Relaxed surfaces of Au2HgGeTe2Se2 (C2)

Miller indices refer to the conventional cell with roughly a = 13.2 Å, b = 6.3 Å, c = 5.3 Å, beta = 110.8°. A slab's termination, or an adsorbate's site, needn't be the most stable one. Unless it was free, the lattice is the bulk crystal's, which may come from another functional.

A (201) slab (8 Au, 4 Ge, 4 Hg, 8 Se and 8 Te atoms), relaxed in r2SCAN+rVV10 with the first 12 atoms held:
32
Lattice="6.2903 0 0 -3.1451 9.9182 0 0 0 26.8821" pbc="T T F"
Au 3.18 0.88 11.528
Te 2.689 9.392 12.119
Hg 1.463 6.953 12.278
Te 2.689 4.514 12.437
Au 0.035 3.108 13.028
Se 2.497 1.224 13.854
Ge -1.753 9.062 13.959
Se -0.648 6.981 14.065
Au 3.18 5.098 14.89
Te -0.456 3.692 15.481
Hg 4.608 1.252 15.64
Te 2.689 8.731 15.799
Se -0.503 2.598 7.017
Se 2.977 8.571 7.121
Ge 5.217 0.583 7.92
Te 3.226 5.021 8.295
Hg 1.708 2.761 8.464
Te 2.877 0.298 9.032
Au 1.266 6.356 9.311
Au 3.28 8.836 9.601
Se -0.796 7.064 10.423
Se -0.407 2.919 10.638
Ge 4.554 4.865 10.565
Au 0.072 7.281 16.432
Ge 1.436 3.262 17.349
Se 2.655 5.336 17.303
Se 2.497 1.145 17.524
Au -2.09 8.567 17.871
Hg -1.333 5.324 18.629
Au 4.466 1.956 18.673
Te 0.054 7.688 19.059
Te 0.175 3.184 19.676

A (001) slab (12 Au, 6 Ge, 6 Hg, 12 Se and 12 Te atoms), relaxed in r2SCAN+rVV10 with the first 18 atoms held:
48
Lattice="6.2903 0 0 0 13.2358 0 0 0 29.3751" pbc="T T F"
Hg 4.608 1.925 12.168
Hg 1.463 8.543 12.168
Te 5.834 4.107 13.271
Te 2.689 10.725 13.271
Au 3.18 5.618 13.475
Au 0.035 12.236 13.475
Se 2.497 1.042 13.721
Se 5.643 7.66 13.721
Ge 1.392 2.888 14.688
Ge 4.537 9.506 14.688
Se 2.497 4.734 15.654
Se 5.643 11.352 15.654
Au 3.18 0.157 15.9
Au 0.035 6.775 15.9
Te 5.834 1.669 16.104
Te 2.689 8.287 16.104
Hg 4.608 3.85 17.207
Hg 1.463 10.468 17.207
Te 3.124 8.427 7.428
Te 0.18 1.937 7.455
Hg 4.444 0.344 7.941
Se 5.78 5.659 8.568
Se 2.488 12.134 8.571
Au 1.21 9.133 8.981
Au 4.216 3.826 9.127
Ge 4.43 7.493 9.416
Ge 1.371 0.863 9.516
Se 5.558 9.351 10.448
Se 2.515 2.712 10.455
Au 3.181 11.171 10.762
Au 0.101 4.852 10.855
Te 2.652 6.32 11.046
Te 5.813 12.931 11.021
Te 5.797 6.074 18.329
Te 2.668 12.698 18.354
Au 3.247 7.541 18.52
Au 0.036 1.223 18.613
Se 2.413 3.042 18.927
Se 5.66 9.681 18.92
Ge 4.517 11.53 19.859
Ge 1.285 4.901 19.959
Au 1.071 8.568 20.248
Au 4.355 3.261 20.394
Se 5.633 0.259 20.804
Se 2.635 6.735 20.807
Hg 1.299 12.049 21.434
Te 6.269 3.966 21.947
Te 3.325 10.457 21.92

A (201) slab (16 Au, 8 Ge, 8 Hg, 16 Se and 16 Te atoms), relaxed in r2SCAN+rVV10 with the first 24 atoms held:
64
Lattice="6.2903 0 0 0 19.8364 0 0 0 27.7074" pbc="T T F"
Au 3.18 0.88 11.528
Au 0.035 10.798 11.528
Te 2.689 9.392 12.119
Te 5.834 19.31 12.119
Hg 1.463 6.953 12.278
Hg 4.608 16.871 12.278
Te 2.689 4.514 12.437
Te 5.834 14.432 12.437
Au 0.035 3.108 13.028
Au 3.18 13.026 13.028
Se 2.497 1.224 13.854
Se 5.643 11.143 13.854
Ge 4.537 9.062 13.959
Ge 1.392 18.98 13.959
Se 5.643 6.981 14.065
Se 2.497 16.899 14.065
Au 3.18 5.098 14.89
Au 0.035 15.016 14.89
Te 5.834 3.692 15.481
Te 2.689 13.61 15.481
Hg 4.608 1.252 15.64
Hg 1.463 11.171 15.64
Te 2.689 8.731 15.799
Te 5.834 18.65 15.799
Se 2.664 12.426 7.016
Se 2.927 8.462 7.153
Se 0.207 18.583 7.179
Ge 2.093 10.425 7.966
Ge 5.905 0.754 8.183
Te 0.133 14.977 8.25
Te 3.079 4.822 8.294
Hg 4.886 12.73 8.399
Hg 1.668 2.473 8.779
Te 3.367 0.232 9.004
Te 6.018 10.249 9.032
Au 1.195 6.323 9.232
Au 4.447 16.27 9.263
Au 3.317 8.801 9.614
Au 0.406 18.658 9.696
Se 5.46 7.079 10.37
Se 2.407 16.936 10.446
Ge 4.484 4.903 10.538
Se 5.842 2.989 10.649
Se 2.769 12.831 10.629
Ge 1.415 14.753 10.556
Au 0.071 7.263 16.437
Au 2.975 17.382 16.448
Ge 1.432 3.153 17.348
Se 2.561 5.296 17.283
Ge 4.596 13.195 17.327
Se 5.76 15.299 17.303
Se 2.707 1.26 17.587
Se 5.643 11.069 17.561
Au 4.193 8.541 17.871
Au 5.896 18.479 18.361
Hg 4.86 5.279 18.567
Au 1.313 11.92 18.694
Hg 1.807 15.27 18.739
Te 2.306 17.995 18.872
Te 0.017 7.628 19.069
Au 5.018 1.009 19.626
Te 0.077 3.2 19.626
Te 3.325 13.164 19.663
Se 4.467 18.526 20.377

A (101) slab (12 Au, 6 Ge, 6 Hg, 12 Se and 12 Te atoms), relaxed in r2SCAN+rVV10 with the first 21 atoms held:
48
Lattice="6.2903 0 0 0 15.9763 0 0 0 27.4751" pbc="T T F"
Se 5.643 12.763 11.327
Au 3.18 2.915 11.586
Hg 4.608 6.832 11.662
Au 3.18 10.749 11.738
Ge 4.537 14.82 11.662
Se 5.643 0.9 11.997
Te 5.834 9.25 12.02
Se 2.497 6.483 13.414
Te 2.689 14.11 13.391
Hg 1.463 0.552 13.749
Ge 1.392 8.54 13.749
Au 0.035 12.611 13.673
Au 0.035 4.468 13.825
Te 2.689 2.97 14.107
Se 2.497 10.596 14.084
Se 5.643 0.203 15.501
Te 5.834 7.83 15.478
Ge 4.537 2.26 15.836
Au 3.18 6.331 15.76
Hg 4.608 10.248 15.836
Au 3.18 14.165 15.912
Te 0.026 0.869 6.95
Te 0.178 5.544 7.256
Hg 5.053 3.184 7.867
Au 4.196 15.821 7.996
Au 4.511 6.643 8.47
Te 3.278 10.768 9.038
Se 2.696 3.065 9.168
Ge 1.503 5.122 9.506
Au 0.046 0.962 9.605
Se 2.544 7.238 9.75
Te 2.58 15.436 9.938
Au 1.066 9.765 10.012
Hg 1.71 12.818 9.957
Te 5.914 4.408 11.257
Se 5.841 4.19 16.19
Te 5.842 12.705 16.219
Au 1.317 0.662 16.884
Ge 1.864 12.203 17.323
Se 2.518 10.064 17.845
Au 0.437 8.31 17.906
Te 3.292 1.778 18.11
Te 3.011 6.662 18.309
Se 2.806 13.978 18.391
Hg 1.872 4.085 18.485
Ge 5.44 6.569 19.264
Se 5.966 4.403 19.853
Se 6.181 8.415 20.376

A (20-1) slab (12 Au, 6 Ge, 6 Hg, 12 Se and 12 Te atoms), relaxed in r2SCAN+rVV10 with the first 22 atoms held:
48
Lattice="6.2903 0 0 0 13.7705 0 0 0 28.7882" pbc="T T F"
Se 5.643 6.249 11.561
Se 2.497 13.134 11.561
Hg 1.463 4.511 11.973
Hg 4.608 11.396 11.973
Se 5.643 2.772 12.385
Se 2.497 9.657 12.385
Au 0.035 0.575 13.222
Au 3.18 7.46 13.222
Te 2.689 5.191 14.32
Te 5.834 12.076 14.32
Ge 4.537 3.323 14.394
Ge 1.392 10.208 14.394
Te 2.689 1.455 14.468
Te 5.834 8.341 14.468
Au 0.035 6.071 15.566
Au 3.18 12.956 15.566
Se 5.643 3.874 16.403
Se 2.497 10.759 16.403
Hg 1.463 2.136 16.815
Hg 4.608 9.021 16.815
Se 5.643 0.397 17.227
Se 2.497 7.283 17.227
Se 5.837 5.268 7.496
Se 2.283 11.839 7.502
Au 0.034 3.026 8.24
Hg 4.178 13.284 8.204
Te 2.981 7.633 8.538
Au 3.872 10.156 8.667
Ge 4.608 5.741 9.43
Te 6.063 0.799 9.478
Te 2.696 3.863 9.541
Ge 1.243 12.377 9.635
Te 6.127 10.204 9.971
Au 1.237 7.322 10.406
Au 3.097 1.569 10.645
Au 6.242 11.963 18.144
Au 4.382 6.209 18.382
Te 2.982 3.328 18.817
Ge 4.388 1.154 19.153
Te 5.841 9.668 19.247
Te 2.918 12.733 19.31
Ge 1.463 7.791 19.358
Au 0.727 3.376 20.121
Te 6.126 5.899 20.251
Au 3.179 10.506 20.548
Hg 1.033 0.248 20.584
Se 5.428 1.693 21.286
Se 2.692 8.264 21.292

A (101) slab (12 Au, 6 Ge, 6 Hg, 12 Se and 12 Te atoms), relaxed in r2SCAN+rVV10 with the first 16 atoms held:
48
Lattice="6.2903 0 0 0 15.9763 0 0 0 25.4112" pbc="T T F"
Te 5.834 4.414 11.304
Se 5.643 12.763 11.327
Au 3.18 2.915 11.586
Hg 4.608 6.832 11.662
Au 3.18 10.749 11.738
Ge 4.537 14.82 11.662
Se 5.643 0.9 11.997
Te 5.834 9.25 12.02
Se 2.497 6.483 13.414
Te 2.689 14.11 13.391
Hg 1.463 0.552 13.749
Ge 1.392 8.54 13.749
Au 0.035 12.611 13.673
Au 0.035 4.468 13.825
Te 2.689 2.97 14.107
Se 2.497 10.596 14.084
Te 6.285 0.851 6.98
Se 5.782 8.993 6.969
Te 6.219 5.38 7.318
Se 6.104 12.803 7.353
Hg 4.861 2.981 7.901
Au 4.815 14.803 8.03
Ge 5.151 10.84 8.17
Au 4.377 6.841 8.453
Se 2.548 3.066 9.219
Te 2.768 10.704 9.199
Au 0.173 9.022 9.437
Ge 1.358 5.13 9.483
Au 0.026 0.919 9.611
Hg 1.454 13.217 9.558
Te 2.9 15.504 9.703
Se 2.362 7.269 9.778
Se 5.508 0.115 15.633
Te 6.045 7.856 15.709
Au 3.171 6.465 15.8
Ge 4.503 2.253 15.929
Hg 4.599 10.143 15.853
Au 3.318 14.337 15.974
Se 5.693 4.317 16.192
Te 5.913 12.656 16.212
Au 1.232 0.542 16.958
Ge 2.005 12.52 17.241
Au 1.67 8.556 17.381
Hg 1.715 4.402 17.51
Te 3.073 2.004 18.093
Se 2.959 10.556 18.059
Te 3.14 6.533 18.431
Se 2.637 14.366 18.442

A (201) slab (16 Au, 8 Ge, 8 Hg, 16 Se and 16 Te atoms), relaxed in r2SCAN+rVV10:
64
Lattice="6.2903 0 0 0 19.8364 0 0 0 27.7074" pbc="T T F"
Se 2.484 0.149 6.808
Ge 2.228 2.313 7.711
Se 4.388 11.242 7.706
Te 6.269 6.672 8.235
Te 3.08 16.438 8.188
Au 5.023 8.919 8.338
Te 5.862 1.999 8.508
Te 1.997 11.531 8.888
Hg 4.781 4.494 9.13
Hg 1.7 14.266 9.08
Au 1.154 17.911 9.089
Au 3.085 0.371 9.232
Au 5.475 11.293 9.93
Se 5.416 18.66 10.223
Se 2.479 8.615 10.422
Se 2.483 4.489 10.491
Ge 1.354 6.616 10.492
Se 5.607 14.369 10.504
Ge 4.451 16.484 10.454
Au 6.023 2.318 11.069
Au 2.637 12.077 11.346
Te 2.581 1.053 11.706
Hg 4.451 8.433 12.165
Hg 1.353 18.477 12.178
Te 5.8 6.055 12.328
Te 2.554 15.981 12.279
Te 5.55 10.958 12.475
Au 3.09 4.631 12.882
Au 6.129 14.568 12.917
Se 5.597 2.693 13.464
Ge 4.427 0.655 13.601
Se 2.392 12.61 13.754
Se 5.537 18.397 13.954
Ge 1.282 10.516 14.106
Se 2.452 8.478 14.243
Au 6.235 6.54 14.825
Au 2.984 16.439 14.791
Te 2.405 0.213 15.232
Te 2.655 5.115 15.379
Te 5.699 15.026 15.428
Hg 1.306 2.737 15.543
Hg 4.498 12.53 15.53
Te 5.726 10.118 16.001
Au 5.782 18.93 16.361
Au 2.878 8.853 16.638
Ge 4.499 4.555 17.215
Se 5.628 6.682 17.216
Se 2.462 16.638 17.204
Se 5.624 2.555 17.285
Ge 1.306 14.523 17.253
Se 2.271 12.347 17.484
Au 2.33 19.714 17.777
Au 6.23 10.8 18.476
Hg 1.635 6.676 18.577
Au 4.299 13.096 18.619
Hg 4.845 16.741 18.627
Te 5.142 19.476 18.819
Te 2.717 9.171 19.199
Au 1.877 2.251 19.369
Te 3.124 4.499 19.472
Te 6.225 14.569 19.52
Ge 5.373 8.858 19.996
Se 1.243 19.765 20.001
Se 5.63 11.022 20.9

A (001) slab (16 Au, 8 Ge, 8 Hg, 16 Se and 16 Te atoms), relaxed in r2SCAN+rVV10 with the first 22 atoms held:
64
Lattice="6.2903 0 0 0 13.2358 0 0 0 34.4134" pbc="T T F"
Se 2.497 1.042 13.721
Se 5.643 7.66 13.721
Ge 1.392 2.888 14.688
Ge 4.537 9.506 14.688
Se 2.497 4.734 15.654
Se 5.643 11.352 15.654
Au 3.18 0.157 15.9
Au 0.035 6.775 15.9
Te 5.834 1.669 16.104
Te 2.689 8.287 16.104
Hg 4.608 3.85 17.207
Hg 1.463 10.468 17.207
Te 5.834 6.032 18.309
Te 2.689 12.65 18.309
Au 0.035 0.926 18.514
Au 3.18 7.544 18.514
Se 2.497 2.967 18.76
Se 5.643 9.585 18.76
Ge 1.392 4.813 19.726
Ge 4.537 11.431 19.726
Se 5.643 0.041 20.692
Se 2.497 6.659 20.692
Te 3.108 8.297 7.328
Te 0.201 1.853 7.385
Hg 4.447 0.278 7.847
Se 2.501 12.046 8.45
Se 5.752 5.532 8.453
Au 1.196 9.007 8.879
Au 4.195 3.715 9.068
Ge 4.411 7.362 9.315
Ge 1.384 0.754 9.438
Se 2.542 2.564 10.42
Se 5.549 9.216 10.351
Au 3.254 11.033 10.598
Au 0.133 4.753 10.731
Te 2.658 6.201 10.991
Te 5.844 12.813 10.962
Hg 1.45 8.444 12.055
Hg 4.677 1.796 12.156
Te 2.718 10.686 13.112
Te 5.849 4.066 13.161
Au 3.205 5.536 13.425
Au 0.073 12.179 13.432
Au 3.218 2.14 20.981
Au 0.059 8.783 20.989
Te 5.863 3.632 21.301
Te 2.704 10.253 21.253
Hg 1.532 12.523 22.258
Hg 4.595 5.875 22.359
Te 5.803 8.118 23.422
Te 2.699 1.506 23.451
Au 3.279 9.565 23.682
Au 0.109 3.286 23.816
Se 5.688 11.755 23.993
Se 2.403 5.103 24.063
Ge 4.529 0.329 24.975
Ge 1.266 6.957 25.098
Au 1.05 10.604 25.345
Au 4.341 5.312 25.535
Se 5.646 2.273 25.964
Se 2.607 8.787 25.96
Hg 1.302 0.805 26.566
Te 3.346 12.466 27.028
Te 6.253 6.022 27.085

A (201) slab (12 Au, 6 Ge, 6 Hg, 12 Se and 12 Te atoms), relaxed in r2SCAN+rVV10 with the first 16 atoms held:
48
Lattice="6.2903 0 0 -3.1451 9.9182 0 0 0 33.6058" pbc="T T F"
Se 2.497 1.224 13.854
Ge -1.753 9.062 13.959
Se -0.648 6.981 14.065
Au 3.18 5.098 14.89
Te -0.456 3.692 15.481
Hg 4.608 1.252 15.64
Te 2.689 8.731 15.799
Au 0.035 7.325 16.39
Se 2.497 5.442 17.216
Ge 1.392 3.361 17.321
Se 2.497 1.28 17.426
Au 3.18 9.315 18.252
Te -0.456 7.909 18.843
Hg -1.682 5.47 19.002
Te -0.456 3.031 19.161
Au 3.18 1.625 19.752
Se -0.503 2.62 7.019
Se 2.982 8.594 7.028
Ge 5.244 0.584 7.903
Te 3.195 5.097 8.278
Hg 1.734 2.802 8.409
Te 2.885 0.333 8.991
Au 1.244 6.409 9.35
Au 3.327 8.822 9.513
Ge 4.535 4.912 10.534
Se -0.822 7.116 10.457
Se -0.4 2.991 10.605
Au 3.136 0.885 11.497
Te 2.719 9.476 12.002
Te 2.688 4.52 12.406
Hg 1.522 7.023 12.366
Au -0.018 3.226 13
Se 2.515 9.594 20.592
Ge 1.351 7.492 20.739
Se 2.536 5.441 20.884
Au 0.062 3.517 21.656
Te 2.804 2.143 22.269
Hg -1.62 9.624 22.303
Te -0.584 7.1 22.534
Au 3.151 5.748 23.279
Ge 4.676 1.623 24.108
Se -0.429 3.706 24.083
Se 2.548 9.412 24.225
Au 0.895 6.96 24.63
Au 1.389 0.274 25.368
Hg 1.872 3.655 25.443
Te 3.026 6.121 25.894
Te 3.373 1.498 26.41

A (101) slab (18 Au, 9 Ge, 9 Hg, 18 Se and 18 Te atoms), relaxed in r2SCAN+rVV10 with the first 24 atoms held:
72
Lattice="6.2903 0 0 0 15.9763 0 0 0 31.6723" pbc="T T F"
Se 2.497 6.483 13.414
Te 2.689 14.11 13.391
Hg 1.463 0.552 13.749
Ge 1.392 8.54 13.749
Au 0.035 12.611 13.673
Au 0.035 4.468 13.825
Te 2.689 2.97 14.107
Se 2.497 10.596 14.084
Se 5.643 0.203 15.501
Te 5.834 7.83 15.478
Ge 4.537 2.26 15.836
Au 3.18 6.331 15.76
Hg 4.608 10.248 15.836
Au 3.18 14.165 15.912
Se 5.643 4.316 16.171
Te 5.834 12.666 16.194
Te 2.689 1.549 17.565
Se 2.497 9.899 17.588
Au 0.035 0.051 17.848
Hg 1.463 3.967 17.923
Ge 1.392 11.956 17.923
Au 0.035 7.884 17.999
Te 2.689 6.385 18.281
Se 2.497 14.012 18.258
Te 6.246 0.775 6.845
Se 5.745 8.884 6.85
Te 6.222 5.273 7.277
Se 6.162 12.684 7.316
Hg 4.829 2.882 7.849
Au 4.869 14.691 7.951
Ge 5.19 10.718 8.112
Au 4.374 6.731 8.395
Se 2.541 2.968 9.222
Te 2.816 10.639 9.182
Au 0.278 8.9 9.274
Au 0.072 0.845 9.474
Ge 1.35 5.038 9.451
Hg 1.45 13.146 9.556
Te 2.926 15.421 9.586
Se 2.38 7.17 9.744
Te 5.816 4.379 11.287
Se 5.666 12.767 11.319
Au 3.194 2.852 11.591
Ge 4.505 14.834 11.606
Hg 4.627 6.834 11.713
Au 3.177 10.629 11.725
Te 5.926 9.26 11.836
Se 5.716 0.88 11.862
Se 5.716 3.64 19.81
Te 5.926 11.236 19.836
Au 3.177 9.867 19.947
Hg 4.627 13.661 19.959
Au 3.194 1.667 20.082
Ge 4.505 5.662 20.067
Te 5.816 0.14 20.386
Se 5.666 7.729 20.354
Se 2.38 13.325 21.928
Te 2.926 5.074 22.087
Hg 1.45 7.349 22.116
Au 0.072 3.674 22.198
Ge 1.35 15.457 22.221
Se 2.541 1.551 22.45
Au 0.278 11.595 22.398
Te 2.816 9.856 22.49
Au 4.374 13.764 23.277
Ge 5.19 9.777 23.56
Au 4.869 5.804 23.722
Hg 4.829 1.637 23.823
Se 6.162 7.811 24.356
Te 6.222 15.223 24.395
Te 6.246 3.744 24.827
Se 5.745 11.612 24.822
